Relaxed structures from a DFT study of a neutral Sc atom on Ga's site in H-covered GaN(0001)-2×2 with N adatoms

They can include metastable forms and reference structures, such as a clean host or a free molecule. Learned potentials proposed many of the starting structures, and made any amorphous part.

A slab (B3F9Ga59H15N63Sc), relaxed in r2SCAN+rVV10 with the first 45 atoms held:
150
Lattice="11.0051 0 0 -5.5026 9.5307 0 0 0 27.5" pbc="T T F"
F 0.544 0.077 6
F 2.546 1.078 6
F 7.915 2.021 6
F 6.047 3.254 6
F 8.049 4.255 6
F 2.412 5.198 6
F 0.545 6.431 6
F 2.546 7.432 6
F -3.091 8.375 6
B 1.834 0 6.457
B 7.337 3.177 6.457
B 1.834 6.354 6.457
H 7.337 0 6.987
H -0.917 1.588 6.987
H 4.586 1.588 6.987
H 1.834 3.177 6.987
H -0.917 4.765 6.987
H 4.585 4.765 6.987
H -3.668 6.354 6.987
H -0.917 7.942 6.987
H 4.585 7.942 6.987
N 1.834 0 7.997
N 7.337 0 7.997
N -0.917 1.588 7.997
N 4.586 1.588 7.997
N 1.834 3.177 7.997
N 7.337 3.177 7.997
N -0.917 4.765 7.997
N 4.585 4.765 7.997
N -3.668 6.354 7.997
N 1.834 6.354 7.997
N -0.917 7.942 7.997
N 4.585 7.942 7.997
Ga 3.668 0 8.635
Ga 9.171 0 8.635
Ga 0.917 1.588 8.635
Ga 6.42 1.588 8.635
Ga -1.834 3.177 8.635
Ga 3.668 3.177 8.635
Ga 0.917 4.765 8.635
Ga 6.42 4.765 8.635
Ga -1.834 6.354 8.635
Ga 3.668 6.354 8.635
Ga -4.585 7.942 8.635
Ga 0.917 7.942 8.635
N 3.674 0 10.576
N 9.171 0.001 10.568
N 0.914 1.594 10.585
N 6.416 1.583 10.575
N -1.827 3.176 10.576
N 3.668 3.177 10.568
N 0.915 4.759 10.576
N 6.416 4.771 10.583
N -1.834 6.353 10.567
N 3.675 6.354 10.575
N 0.914 7.948 10.583
N 6.417 7.937 10.576
Ga 7.338 0.004 11.23
Ga 4.586 1.587 11.224
Ga 10.085 1.59 11.234
Ga 1.835 3.18 11.234
Ga 7.339 3.172 11.214
Ga -0.916 4.764 11.224
Ga 4.581 4.767 11.23
Ga 1.837 6.349 11.214
Ga -3.667 6.358 11.23
Ga -0.922 7.943 11.23
Ga 4.586 7.941 11.224
Ga -3.666 9.527 11.217
N 7.343 0.009 13.171
N 4.585 1.589 13.16
N 10.078 1.587 13.177
N 1.84 3.185 13.177
N 7.342 3.167 13.162
N -0.918 4.767 13.16
N 4.574 4.764 13.171
N 1.84 6.344 13.162
N -3.661 6.363 13.171
N -0.929 7.941 13.171
N 4.585 7.943 13.16
N -3.664 9.523 13.169
Ga 3.675 0.011 13.824
Ga 0.918 1.587 13.792
Ga 6.407 1.59 13.825
Ga -1.83 3.19 13.824
Ga 3.677 3.165 13.829
Ga 0.904 4.768 13.824
Ga 6.421 4.764 13.776
Ga -1.827 6.342 13.83
Ga 3.674 6.365 13.825
Ga 0.918 7.941 13.776
Ga 6.406 7.942 13.824
Ga 3.674 9.517 13.829
N 0.917 1.588 15.715
N 6.42 4.765 15.689
N 0.917 7.942 15.689
N 3.686 0.022 15.777
N 6.393 1.588 15.777
N -1.824 3.203 15.777
N 3.686 3.155 15.779
N 0.89 4.77 15.777
N -1.82 6.33 15.78
N 3.682 6.377 15.778
N 6.392 7.938 15.777
N 3.678 9.504 15.78
Ga 1.833 0.002 16.364
Ga -0.914 1.589 16.364
Ga 1.832 3.174 16.364
Ga 7.323 3.194 16.366
Ga 4.608 4.768 16.366
Ga 7.328 6.333 16.366
Ga 1.826 6.374 16.366
Ga -0.895 7.94 16.366
Ga 1.82 9.513 16.366
Ga 4.585 1.588 16.525
Ga -0.916 4.764 16.526
Ga 4.586 7.942 16.526
N 10.058 1.589 18.263
N 1.849 3.203 18.262
N 7.293 3.215 18.266
N 4.64 4.784 18.265
N 7.325 6.297 18.265
N 1.823 6.41 18.266
N -0.862 7.924 18.265
N -3.653 9.505 18.263
N 1.791 9.493 18.265
N 4.577 1.588 18.709
N -0.913 4.758 18.709
N 4.59 7.949 18.709
Ga 9.051 0.138 19.047
Ga 6.568 1.588 19.043
Ga 9.051 3.039 19.048
Ga 3.609 3.35 19.047
Ga 1.097 4.801 19.048
Ga 6.42 4.765 19.013
Ga 3.594 6.225 19.043
Ga -1.908 6.483 19.042
Ga -4.406 7.907 19.048
Ga 0.917 7.942 19.013
Ga -1.893 9.358 19.048
Sc 0.917 1.588 19.09
N 8.217 1.588 20.258
N 2.769 4.797 20.258
N -2.733 7.91 20.258
H 6.42 4.765 20.587
H 0.917 7.942 20.587
H 0.922 1.589 20.993
H 8.222 1.588 21.274
H 2.767 4.793 21.274
H -2.735 7.914 21.274

A slab (B3F9Ga59H15N63Sc), relaxed in r2SCAN+rVV10 with the first 45 atoms held:
150
Lattice="11.0051 0 0 -5.5026 9.5307 0 0 0 27.5" pbc="T T F"
F 0.544 0.077 6
F 2.546 1.078 6
F 7.915 2.021 6
F 6.047 3.254 6
F 8.049 4.255 6
F 2.412 5.198 6
F 0.545 6.431 6
F 2.546 7.432 6
F -3.091 8.375 6
B 1.834 0 6.457
B 7.337 3.177 6.457
B 1.834 6.354 6.457
H 7.337 0 6.987
H -0.917 1.588 6.987
H 4.586 1.588 6.987
H 1.834 3.177 6.987
H -0.917 4.765 6.987
H 4.585 4.765 6.987
H -3.668 6.354 6.987
H -0.917 7.942 6.987
H 4.585 7.942 6.987
N 1.834 0 7.997
N 7.337 0 7.997
N -0.917 1.588 7.997
N 4.586 1.588 7.997
N 1.834 3.177 7.997
N 7.337 3.177 7.997
N -0.917 4.765 7.997
N 4.585 4.765 7.997
N -3.668 6.354 7.997
N 1.834 6.354 7.997
N -0.917 7.942 7.997
N 4.585 7.942 7.997
Ga 3.668 0 8.635
Ga 9.171 0 8.635
Ga 0.917 1.588 8.635
Ga 6.42 1.588 8.635
Ga -1.834 3.177 8.635
Ga 3.668 3.177 8.635
Ga 0.917 4.765 8.635
Ga 6.42 4.765 8.635
Ga -1.834 6.354 8.635
Ga 3.668 6.354 8.635
Ga -4.585 7.942 8.635
Ga 0.917 7.942 8.635
N 3.674 0.001 10.576
N 9.173 0.001 10.568
N 0.915 1.594 10.584
N 6.416 1.584 10.576
N -1.828 3.176 10.576
N 3.669 3.177 10.568
N 0.914 4.758 10.576
N 6.415 4.77 10.584
N -1.836 6.353 10.568
N 3.676 6.353 10.576
N 0.914 7.948 10.583
N 6.418 7.937 10.576
Ga 7.339 0.006 11.228
Ga -0.919 1.591 11.232
Ga 4.586 1.588 11.226
Ga 1.837 3.18 11.233
Ga 7.339 3.174 11.217
Ga -0.916 4.763 11.223
Ga 4.581 4.764 11.233
Ga 1.837 6.349 11.212
Ga -3.669 6.356 11.232
Ga -0.923 7.944 11.228
Ga 4.587 7.941 11.223
Ga -3.667 9.527 11.217
N 7.347 0.012 13.168
N 4.585 1.59 13.163
N 10.081 1.589 13.175
N 1.845 3.186 13.176
N 7.341 3.17 13.168
N -0.918 4.765 13.159
N 4.572 4.76 13.176
N 1.84 6.344 13.16
N -3.666 6.36 13.175
N -0.933 7.94 13.168
N 4.587 7.943 13.159
N -3.664 9.523 13.168
Ga 3.674 0.012 13.826
Ga 0.922 1.591 13.788
Ga 6.407 1.59 13.826
Ga -1.829 3.188 13.826
Ga 3.677 3.162 13.845
Ga 0.905 4.765 13.821
Ga 6.415 4.763 13.788
Ga -1.83 6.339 13.825
Ga 3.675 6.364 13.821
Ga 0.916 7.944 13.763
Ga 6.408 7.944 13.826
Ga 3.679 9.52 13.825
N 0.926 1.598 15.707
N 6.407 4.763 15.707
N 0.913 7.95 15.672
N 3.682 0.019 15.776
N 6.396 1.587 15.776
N 3.685 3.148 15.801
N -1.822 3.198 15.781
N 0.89 4.766 15.772
N -1.828 6.324 15.775
N 3.682 6.378 15.772
N 6.396 7.942 15.781
N 3.691 9.51 15.775
Ga 1.819 6.38 16.336
Ga -0.899 7.935 16.349
Ga 1.831 9.511 16.349
Ga 1.828 0.018 16.364
Ga -0.892 1.591 16.367
Ga 1.829 3.175 16.389
Ga 7.324 3.191 16.364
Ga 4.59 4.769 16.389
Ga 7.322 6.333 16.367
Ga 4.595 1.572 16.55
Ga -0.916 4.764 16.518
Ga 4.586 7.941 16.518
N 1.797 6.418 18.221
N -0.878 7.906 18.246
N 1.846 9.478 18.246
N 1.82 0.042 18.268
N -0.865 1.593 18.274
N 1.794 3.188 18.294
N 7.308 3.21 18.268
N 4.596 4.806 18.294
N 7.307 6.311 18.274
N 4.636 1.501 18.688
N -0.93 4.765 18.713
N 4.592 7.953 18.713
Ga 9.102 0.14 19.034
Ga 0.923 1.599 18.994
Ga 6.602 1.554 19.014
Ga 9.084 3.033 19.038
Ga 1.06 4.83 19.049
Ga 6.408 4.765 18.994
Ga 3.541 6.263 19.049
Ga -1.921 6.483 19.034
Ga -4.417 7.945 19.038
Ga 0.911 7.953 18.979
Ga -1.895 9.355 19.014
Sc 3.579 3.331 19.286
N 8.258 1.577 20.246
N -2.743 7.933 20.246
N 2.622 4.989 20.365
H 1.011 1.617 20.577
H 6.349 4.698 20.577
H 0.904 7.966 20.556
H 8.248 1.573 21.262
H 2.462 5.266 21.328
H -2.734 7.939 21.262

A slab (B3F9Ga59H15N63Sc), relaxed in r2SCAN+rVV10 with the first 45 atoms held:
150
Lattice="11.0051 0 0 -5.5026 9.5307 0 0 0 27.5" pbc="T T F"
F 0.544 0.077 6
F 2.546 1.078 6
F 7.915 2.021 6
F 6.047 3.254 6
F 8.049 4.255 6
F 2.412 5.198 6
F 0.545 6.431 6
F 2.546 7.432 6
F -3.091 8.375 6
B 1.834 0 6.457
B 7.337 3.177 6.457
B 1.834 6.354 6.457
H 7.337 0 6.987
H -0.917 1.588 6.987
H 4.586 1.588 6.987
H 1.834 3.177 6.987
H -0.917 4.765 6.987
H 4.585 4.765 6.987
H -3.668 6.354 6.987
H -0.917 7.942 6.987
H 4.585 7.942 6.987
N 1.834 0 7.997
N 7.337 0 7.997
N -0.917 1.588 7.997
N 4.586 1.588 7.997
N 1.834 3.177 7.997
N 7.337 3.177 7.997
N -0.917 4.765 7.997
N 4.585 4.765 7.997
N -3.668 6.354 7.997
N 1.834 6.354 7.997
N -0.917 7.942 7.997
N 4.585 7.942 7.997
Ga 3.668 0 8.635
Ga 9.171 0 8.635
Ga 0.917 1.588 8.635
Ga 6.42 1.588 8.635
Ga -1.834 3.177 8.635
Ga 3.668 3.177 8.635
Ga 0.917 4.765 8.635
Ga 6.42 4.765 8.635
Ga -1.834 6.354 8.635
Ga 3.668 6.354 8.635
Ga -4.585 7.942 8.635
Ga 0.917 7.942 8.635
N 3.675 -0.001 10.576
N 9.173 0 10.568
N 0.912 1.594 10.582
N 6.417 1.583 10.576
N -1.826 3.177 10.576
N 3.668 3.177 10.568
N 0.913 4.761 10.577
N 6.417 4.772 10.582
N -1.835 6.352 10.568
N 3.674 6.355 10.576
N 0.915 7.946 10.582
N 6.416 7.935 10.576
Ga 7.339 0.002 11.228
Ga 4.586 1.587 11.227
Ga 10.084 1.59 11.234
Ga 1.833 3.181 11.229
Ga 7.34 3.175 11.212
Ga -0.916 4.764 11.227
Ga 4.583 4.769 11.229
Ga 1.837 6.35 11.218
Ga -3.667 6.358 11.234
Ga -0.92 7.941 11.228
Ga 4.586 7.941 11.227
Ga -3.668 9.527 11.212
N 7.347 0.003 13.168
N 4.585 1.589 13.163
N 10.076 1.587 13.179
N 1.834 3.186 13.168
N 7.346 3.173 13.159
N -0.918 4.766 13.165
N 4.578 4.77 13.168
N 1.84 6.344 13.171
N -3.661 6.363 13.179
N -0.925 7.935 13.168
N 4.585 7.943 13.165
N -3.67 9.521 13.159
Ga 3.668 0.001 13.814
Ga 0.92 1.587 13.784
Ga 6.419 1.59 13.814
Ga -1.83 3.189 13.828
Ga 3.67 3.175 13.819
Ga 0.905 4.765 13.828
Ga 6.42 4.762 13.784
Ga -1.826 6.342 13.833
Ga 3.674 6.365 13.828
Ga 0.917 7.942 13.784
Ga 6.407 7.945 13.828
Ga 3.674 9.518 13.833
N 0.924 1.588 15.704
N 6.445 1.589 15.748
N 6.417 4.759 15.704
N 0.914 7.947 15.704
N -1.847 9.509 15.748
N -1.813 3.202 15.786
N 3.656 3.198 15.752
N 0.885 4.771 15.786
N -1.823 6.323 15.789
N 3.679 6.385 15.786
N 6.388 7.937 15.786
N 3.69 9.505 15.789
Ga 1.821 0.003 16.374
Ga -0.892 1.589 16.367
Ga 1.82 3.173 16.374
Ga 7.341 3.19 16.375
Ga 4.595 4.776 16.375
Ga 7.324 6.332 16.367
Ga 1.822 6.375 16.368
Ga -0.907 7.933 16.374
Ga 1.838 9.517 16.374
Ga -0.917 4.765 16.529
Ga 4.586 7.942 16.528
Sc 4.586 1.587 16.66
N 1.837 0.042 18.287
N -0.869 1.589 18.27
N 1.836 3.136 18.287
N 7.299 3.196 18.287
N 4.62 4.743 18.288
N 7.312 6.312 18.27
N 1.81 6.396 18.27
N -0.883 7.966 18.287
N 1.797 9.513 18.287
N -0.917 4.765 18.709
N 4.586 7.943 18.709
Ga 9.089 0.147 19.037
Ga 0.921 1.589 19.013
N 4.585 1.589 18.982
Ga 9.089 3.03 19.038
Ga 1.085 4.768 19.038
Ga 6.417 4.762 19.013
Ga 3.582 6.21 19.037
Ga -1.92 6.498 19.037
Ga -4.417 7.94 19.038
Ga 0.915 7.947 19.013
Ga 6.589 1.589 19.159
Ga 3.583 3.324 19.158
Ga -1.919 9.384 19.159
N 8.283 1.589 20.28
N 2.737 4.792 20.28
N -2.765 7.918 20.28
H 0.913 1.588 20.59
H 6.421 4.769 20.59
H 0.918 7.94 20.59
H 8.317 1.589 21.295
H 2.72 4.821 21.295
H -2.782 7.888 21.295

A slab (B3F9Ga59H15N63Sc), relaxed in r2SCAN+rVV10 with the first 45 atoms held:
150
Lattice="11.0051 0 0 -5.5026 9.5307 0 0 0 27.5" pbc="T T F"
F 0.544 0.077 6
F 2.546 1.078 6
F 7.915 2.021 6
F 6.047 3.254 6
F 8.049 4.255 6
F 2.412 5.198 6
F 0.545 6.431 6
F 2.546 7.432 6
F -3.091 8.375 6
B 1.834 0 6.457
B 7.337 3.177 6.457
B 1.834 6.354 6.457
H 7.337 0 6.987
H -0.917 1.588 6.987
H 4.586 1.588 6.987
H 1.834 3.177 6.987
H -0.917 4.765 6.987
H 4.585 4.765 6.987
H -3.668 6.354 6.987
H -0.917 7.942 6.987
H 4.585 7.942 6.987
N 1.834 0 7.997
N 7.337 0 7.997
N -0.917 1.588 7.997
N 4.586 1.588 7.997
N 1.834 3.177 7.997
N 7.337 3.177 7.997
N -0.917 4.765 7.997
N 4.585 4.765 7.997
N -3.668 6.354 7.997
N 1.834 6.354 7.997
N -0.917 7.942 7.997
N 4.585 7.942 7.997
Ga 3.668 0 8.635
Ga 9.171 0 8.635
Ga 0.917 1.588 8.635
Ga 6.42 1.588 8.635
Ga -1.834 3.177 8.635
Ga 3.668 3.177 8.635
Ga 0.917 4.765 8.635
Ga 6.42 4.765 8.635
Ga -1.834 6.354 8.635
Ga 3.668 6.354 8.635
Ga -4.585 7.942 8.635
Ga 0.917 7.942 8.635
N 0.915 1.596 10.589
N 6.418 1.583 10.574
N -1.829 3.177 10.573
N 3.666 3.177 10.573
N 0.915 4.758 10.581
N 6.417 4.77 10.582
N -1.834 6.355 10.566
N 3.676 6.355 10.574
N 0.913 7.948 10.582
N 6.416 7.935 10.574
N -1.826 9.53 10.573
N 3.668 9.529 10.566
Ga 7.338 0.004 11.23
Ga 4.589 1.584 11.222
Ga 10.08 1.59 11.228
Ga 1.836 3.181 11.249
Ga 7.339 3.173 11.216
Ga -0.919 4.765 11.222
Ga 4.583 4.769 11.229
Ga -3.667 6.358 11.231
Ga 1.838 6.353 11.213
Ga -0.921 7.943 11.233
Ga 4.587 7.941 11.226
Ga -3.664 9.523 11.211
N 7.344 0.009 13.169
N 4.592 1.581 13.156
N 10.066 1.586 13.166
N 1.841 3.186 13.212
N 7.342 3.167 13.165
N -0.928 4.769 13.155
N 4.581 4.771 13.168
N -3.662 6.363 13.169
N 1.843 6.353 13.159
N -0.928 7.94 13.174
N 4.585 7.943 13.163
N -3.658 9.511 13.157
Ga 3.674 0.011 13.828
Ga 0.903 1.56 13.769
Ga 6.413 1.587 13.829
Ga -1.829 3.189 13.828
Ga 3.707 3.164 13.824
Ga 0.889 4.794 13.819
Ga 6.426 4.766 13.782
Ga -1.832 6.345 13.833
Ga 3.674 6.365 13.83
Ga 0.917 7.946 13.782
Ga 6.407 7.939 13.828
Ga 3.672 9.516 13.833
N 0.859 1.486 15.67
N 6.444 4.77 15.695
N 0.91 7.965 15.695
N 3.679 0.027 15.784
N 6.419 1.582 15.781
N -1.816 3.2 15.784
N 3.799 3.152 15.762
N 0.831 4.867 15.759
N -1.839 6.349 15.784
N 3.678 6.371 15.784
N 6.387 7.919 15.781
N 3.666 9.49 15.784
Sc 1.824 3.159 16.347
Ga 10.082 1.565 16.372
Ga 7.332 3.193 16.372
Ga 4.64 4.775 16.374
Ga 7.325 6.336 16.379
Ga 1.816 6.405 16.374
Ga -0.899 7.946 16.371
Ga -3.685 9.513 16.373
Ga 1.825 9.512 16.379
Ga 4.621 1.578 16.529
Ga -0.942 4.791 16.53
Ga 4.584 7.938 16.527
N 1.813 0.029 18.274
N -0.881 1.584 18.274
N 7.314 3.212 18.273
N 4.628 4.766 18.277
N 7.313 6.311 18.281
N 1.813 6.39 18.277
N -0.875 7.94 18.273
N 1.809 9.489 18.281
N 1.798 3.114 18.375
N 4.592 1.587 18.727
N -0.921 4.77 18.726
N 4.587 7.944 18.715
Ga 9.087 3.033 19.045
Ga 6.42 4.76 19.018
Ga 3.591 6.219 19.048
Ga 0.913 7.939 19.018
Ga -1.916 9.386 19.045
Ga 9.084 0.142 19.05
Ga 0.895 1.551 19.052
Ga 6.588 1.587 19.053
Ga 3.593 3.326 19.077
Ga 1.085 4.774 19.078
Ga -1.92 6.499 19.052
Ga -4.418 7.937 19.051
N 8.253 1.589 20.263
N 2.777 4.809 20.28
N -2.75 7.942 20.263
H 0.843 1.46 20.624
H 6.419 4.753 20.594
H 0.907 7.935 20.594
H 8.253 1.591 21.279
H 2.787 4.828 21.296
H -2.749 7.942 21.279

A slab (B3F9Ga59H15N63Sc), relaxed in r2SCAN+rVV10 with the first 45 atoms held:
150
Lattice="11.0051 0 0 -5.5026 9.5307 0 0 0 27.5" pbc="T T F"
F 0.544 0.077 6
F 2.546 1.078 6
F 7.915 2.021 6
F 6.047 3.254 6
F 8.049 4.255 6
F 2.412 5.198 6
F 0.545 6.431 6
F 2.546 7.432 6
F -3.091 8.375 6
B 1.834 0 6.457
B 7.337 3.177 6.457
B 1.834 6.354 6.457
H 7.337 0 6.987
H -0.917 1.588 6.987
H 4.586 1.588 6.987
H 1.834 3.177 6.987
H -0.917 4.765 6.987
H 4.585 4.765 6.987
H -3.668 6.354 6.987
H -0.917 7.942 6.987
H 4.585 7.942 6.987
N 1.834 0 7.997
N 7.337 0 7.997
N -0.917 1.588 7.997
N 4.586 1.588 7.997
N 1.834 3.177 7.997
N 7.337 3.177 7.997
N -0.917 4.765 7.997
N 4.585 4.765 7.997
N -3.668 6.354 7.997
N 1.834 6.354 7.997
N -0.917 7.942 7.997
N 4.585 7.942 7.997
Ga 3.668 0 8.635
Ga 9.171 0 8.635
Ga 0.917 1.588 8.635
Ga 6.42 1.588 8.635
Ga -1.834 3.177 8.635
Ga 3.668 3.177 8.635
Ga 0.917 4.765 8.635
Ga 6.42 4.765 8.635
Ga -1.834 6.354 8.635
Ga 3.668 6.354 8.635
Ga -4.585 7.942 8.635
Ga 0.917 7.942 8.635
N 9.171 0 10.568
N 0.907 1.586 10.579
N 6.426 1.581 10.572
N -1.827 3.177 10.578
N 3.668 3.177 10.587
N 0.908 4.767 10.571
N 6.426 4.772 10.579
N -1.834 6.354 10.568
N 3.671 6.364 10.571
N 0.914 7.948 10.586
N 6.417 7.936 10.578
N -1.831 9.521 10.572
Ga 7.341 0 11.236
Ga 4.599 1.565 11.213
Ga 10.079 1.588 11.236
Ga 1.809 3.181 11.219
Ga 7.34 3.172 11.219
Ga -0.921 4.765 11.229
Ga 4.595 4.789 11.219
Ga 1.837 6.35 11.22
Ga -3.664 6.361 11.236
Ga -0.92 7.939 11.236
Ga 4.588 7.946 11.229
Ga -3.666 9.526 11.219
N 4.638 1.498 13.134
N 1.733 3.186 13.144
N 4.628 4.857 13.144
N 10.056 1.582 13.179
N 7.337 3.167 13.172
N -0.939 4.771 13.167
N 1.843 6.339 13.173
N -3.647 6.379 13.179
N -0.922 7.92 13.179
N 4.592 7.964 13.167
N -3.66 9.525 13.172
N 1.855 9.523 13.178
Ga 0.888 1.578 13.787
Ga 6.429 1.567 13.834
Ga -1.834 3.188 13.834
Sc 3.674 3.168 13.829
Ga 0.874 4.774 13.834
Ga 6.443 4.785 13.787
Ga -1.827 6.342 13.844
Ga 3.683 6.395 13.834
Ga 0.921 7.936 13.789
Ga 6.41 7.947 13.834
Ga -1.82 9.511 13.834
Ga 3.675 9.519 13.844
N 0.917 1.586 15.706
N 6.421 4.764 15.706
N 0.919 7.938 15.705
N 3.685 0.017 15.792
N 6.396 1.583 15.792
N -1.821 3.198 15.79
N 0.891 4.761 15.793
N -1.82 6.329 15.797
N 3.685 6.374 15.793
N 6.395 7.941 15.79
N 3.683 9.506 15.797
N 3.689 3.142 15.898
Ga 1.827 0.016 16.38
Ga -0.898 1.587 16.382
Ga 1.814 3.155 16.41
Ga 7.327 3.191 16.38
Ga 4.615 4.771 16.41
Ga 7.328 6.337 16.382
Ga 1.826 6.367 16.381
Ga -0.894 7.938 16.383
Ga 1.826 9.509 16.383
Ga -0.918 4.763 16.541
Ga 4.588 7.942 16.54
Ga 4.595 1.572 16.575
N 1.815 0.039 18.283
N -0.875 1.589 18.282
N 1.798 3.138 18.311
N 7.313 3.213 18.283
N 4.637 4.777 18.311
N 7.315 6.317 18.282
N 1.814 6.389 18.283
N -0.873 7.942 18.285
N 1.812 9.492 18.285
N 4.589 1.582 18.746
N -0.92 4.766 18.725
N 4.586 7.946 18.725
Ga 0.91 1.58 19.034
Ga 6.431 4.767 19.034
Ga 0.918 7.94 19.022
Ga 9.088 0.145 19.052
Ga 6.588 1.587 19.063
Ga 9.087 3.033 19.052
Ga 3.583 3.324 19.055
Ga 1.079 4.77 19.067
Ga 3.583 6.216 19.067
Ga -1.918 6.498 19.052
Ga -4.419 7.943 19.052
Ga -1.917 9.384 19.063
N 8.256 1.589 20.269
N 2.745 4.775 20.278
N -2.752 7.94 20.269
H 0.899 1.555 20.609
H 6.458 4.764 20.609
H 0.919 7.938 20.598
H 8.258 1.589 21.285
H 2.746 4.775 21.294
H -2.754 7.939 21.285

A slab (B3F9Ga59H15N63Sc), relaxed in r2SCAN+rVV10 with the first 45 atoms held:
150
Lattice="11.0051 0 0 -5.5026 9.5307 0 0 0 27.5" pbc="T T F"
F 0.544 0.077 6
F 2.546 1.078 6
F 7.915 2.021 6
F 6.047 3.254 6
F 8.049 4.255 6
F 2.412 5.198 6
F 0.545 6.431 6
F 2.546 7.432 6
F -3.091 8.375 6
B 1.834 0 6.457
B 7.337 3.177 6.457
B 1.834 6.354 6.457
H 7.337 0 6.987
H -0.917 1.588 6.987
H 4.586 1.588 6.987
H 1.834 3.177 6.987
H -0.917 4.765 6.987
H 4.585 4.765 6.987
H -3.668 6.354 6.987
H -0.917 7.942 6.987
H 4.585 7.942 6.987
N 1.834 0 7.997
N 7.337 0 7.997
N -0.917 1.588 7.997
N 4.586 1.588 7.997
N 1.834 3.177 7.997
N 7.337 3.177 7.997
N -0.917 4.765 7.997
N 4.585 4.765 7.997
N -3.668 6.354 7.997
N 1.834 6.354 7.997
N -0.917 7.942 7.997
N 4.585 7.942 7.997
Ga 3.668 0 8.635
Ga 9.171 0 8.635
Ga 0.917 1.588 8.635
Ga 6.42 1.588 8.635
Ga -1.834 3.177 8.635
Ga 3.668 3.177 8.635
Ga 0.917 4.765 8.635
Ga 6.42 4.765 8.635
Ga -1.834 6.354 8.635
Ga 3.668 6.354 8.635
Ga -4.585 7.942 8.635
Ga 0.917 7.942 8.635
N 0.914 1.593 10.615
N 6.417 1.582 10.577
N -1.834 3.185 10.571
N 3.679 3.179 10.563
N 0.91 4.77 10.571
N 6.416 4.771 10.582
N -1.834 6.354 10.569
N 3.675 6.354 10.577
N 0.914 7.948 10.582
N 6.413 7.926 10.57
N -1.816 9.529 10.571
N 3.661 9.522 10.563
Ga 7.332 0.002 11.236
Ga 4.587 1.587 11.229
Ga 10.051 1.589 11.221
Ga 1.852 3.209 11.221
Ga 7.333 3.174 11.219
Ga -0.916 4.765 11.229
Ga 4.586 4.771 11.236
Ga -3.666 6.351 11.236
Ga 1.838 6.356 11.219
Ga -0.917 7.939 11.236
Ga 4.586 7.94 11.229
Ga -3.649 9.498 11.204
N 9.952 1.587 13.147
N 1.904 3.294 13.147
N -3.6 9.413 13.137
N 7.319 0.003 13.177
N 4.579 1.589 13.168
N 7.318 3.173 13.168
N -0.914 4.761 13.168
N 4.592 4.782 13.177
N -3.654 6.338 13.177
N 1.847 6.368 13.168
N -0.911 7.922 13.177
N 4.588 7.948 13.168
Sc 0.918 1.586 13.724
Ga 6.403 1.59 13.833
Ga 3.702 3.189 13.838
Ga 9.142 3.198 13.833
Ga 0.913 4.801 13.833
Ga 6.421 4.763 13.794
Ga -1.825 6.338 13.838
Ga 3.676 6.369 13.833
Ga 0.918 7.94 13.794
Ga 6.416 7.909 13.833
Ga -1.803 9.517 13.833
Ga 3.641 9.508 13.838
N 6.42 4.764 15.709
N 0.918 7.941 15.709
N 3.685 0.019 15.789
N 0.918 1.588 15.754
N 6.394 1.588 15.788
N -1.825 3.2 15.789
N 3.685 3.157 15.792
N 0.893 4.769 15.789
N -1.821 6.33 15.791
N 3.682 6.376 15.788
N 6.395 7.938 15.789
N 3.677 9.506 15.792
Ga 1.829 0.01 16.39
Ga -0.905 1.588 16.39
Ga 1.828 3.166 16.39
Ga 7.324 3.193 16.383
Ga 4.607 4.768 16.383
Ga 7.328 6.334 16.383
Ga 1.826 6.373 16.383
Ga -0.896 7.939 16.383
Ga 1.821 9.513 16.383
Ga 4.586 1.588 16.534
Ga -0.916 4.764 16.534
Ga 4.586 7.942 16.534
N 1.816 0.032 18.291
N -0.879 1.588 18.29
N 1.815 3.144 18.29
N 7.313 3.214 18.284
N 4.63 4.767 18.284
N 7.316 6.314 18.284
N 1.814 6.392 18.284
N -0.873 7.94 18.284
N 1.811 9.493 18.284
N 4.585 1.588 18.725
N -0.916 4.764 18.724
N 4.586 7.942 18.725
Ga 0.917 1.588 19.017
Ga 6.42 4.765 19.022
Ga 0.917 7.942 19.022
Ga 9.085 0.143 19.057
Ga 6.584 1.588 19.055
Ga 9.085 3.033 19.058
Ga 3.587 3.323 19.057
Ga 1.085 4.768 19.058
Ga 3.587 6.211 19.055
Ga -1.916 6.495 19.054
Ga -4.418 7.939 19.058
Ga -1.915 9.384 19.058
N 8.247 1.588 20.271
N 2.755 4.771 20.271
N -2.748 7.935 20.271
H 0.917 1.588 20.594
H 6.42 4.765 20.598
H 0.917 7.942 20.598
H 8.243 1.588 21.287
H 2.757 4.774 21.287
H -2.746 7.932 21.287
